Relaxed crystal structures

ScAl3F12 (R-3c), relaxed in r2SCAN:
{"group": "R-3c", "cell": {"a": 10.046, "c": 12.918}, "sites": [["Sc", "6b", 0, 0, 0], ["Al", "18d", 0.5, 0, 0], ["F", "18e", 0.2917, 0, 0.25], ["F", "18e", 0.7911, 0, 0.25], ["F", "36f", 0.292, 0.4901, 0.2561]]}

LaAlF6 (R-3m), relaxed in HSEsol:
{"group": "R-3m", "cell": {"a": 6.86, "c": 6.607}, "sites": [["Al", "3a", 0, 0, 0], ["La", "3b", 0, 0, 0.5], ["F", "18h", 0.1184, 0.2368, 0.166]]}

LaAlF6 (R-3), relaxed in r2SCAN:
{"group": "R-3", "cell": {"a": 6.883, "c": 6.647}, "sites": [["La", "3a", 0, 0, 0], ["Al", "3b", 0, 0, 0.5], ["F", "18f", 0.0846, 0.2348, 0.6664]]}

BiAlF6 (R-3), relaxed in r2SCAN:
{"group": "R-3", "cell": {"a": 6.782, "c": 6.545}, "sites": [["Bi", "3a", 0, 0, 0], ["Al", "3b", 0, 0, 0.5], ["F", "18f", 0.0779, 0.2359, 0.6698]]}

NdAlF6 (R-3), relaxed in r2SCAN:
{"group": "R-3", "cell": {"a": 6.786, "c": 6.553}, "sites": [["Nd", "3a", 0, 0, 0], ["Al", "3b", 0, 0, 0.5], ["F", "18f", 0.082, 0.2363, 0.6694]]}

NdAlF6 (R-3), relaxed in r2SCAN:
{"group": "R-3", "cell": {"a": 5.32, "c": 14.284}, "sites": [["Al", "3a", 0, 0, 0], ["Nd", "3b", 0, 0, 0.5], ["F", "18f", 0.2655, 0.2862, 0.0735]]}

AcAlF6 (R-3), relaxed in r2SCAN:
{"group": "R-3", "cell": {"a": 7.028, "c": 6.795}, "sites": [["Ac", "3a", 0, 0, 0], ["Al", "3b", 0, 0, 0.5], ["F", "18f", 0.0885, 0.2324, 0.662]]}
